Relaxed surfaces of InLaSe (P4/nmm)

Miller indices refer to the conventional cell with roughly a = 4.3 Å, c = 8.7 Å. A slab's termination, or an adsorbate's site, needn't be the most stable one. Unless it was free, the lattice is the bulk crystal's, which may come from another functional.

A (001) slab (4 In, 4 La and 4 Se atoms), relaxed in r2SCAN+rVV10 with the first 4 atoms held:
12
Lattice="4.2119 0 0 0 4.2119 0 0 0 31.984" pbc="T T F"
In 3.159 1.053 14.504
In 1.053 3.159 14.504
La 3.159 3.159 17.48
Se 1.053 1.053 18.102
Se 1.053 1.053 8.176
La 3.159 3.159 8.318
Se 3.159 3.159 11.154
La 1.053 1.053 11.619
Se 3.159 3.159 20.588
La 1.053 1.053 21.139
In 3.159 1.053 24.151
In 1.053 3.159 24.151

A (001) slab (4 In, 4 La and 4 Se atoms), relaxed in r2SCAN+rVV10:
12
Lattice="4.2119 0 0 0 4.2119 0 0 0 32.4956" pbc="T T F"
Se 3.159 3.159 7.742
La 1.053 1.053 8.458
In 3.159 1.053 11.409
In 1.053 3.159 11.409
La 3.159 3.159 14.4
Se 1.053 1.053 15.012
Se 3.159 3.159 17.484
La 1.053 1.053 18.096
In 3.159 1.053 21.086
In 1.053 3.159 21.086
La 3.159 3.159 24.038
Se 1.053 1.053 24.754
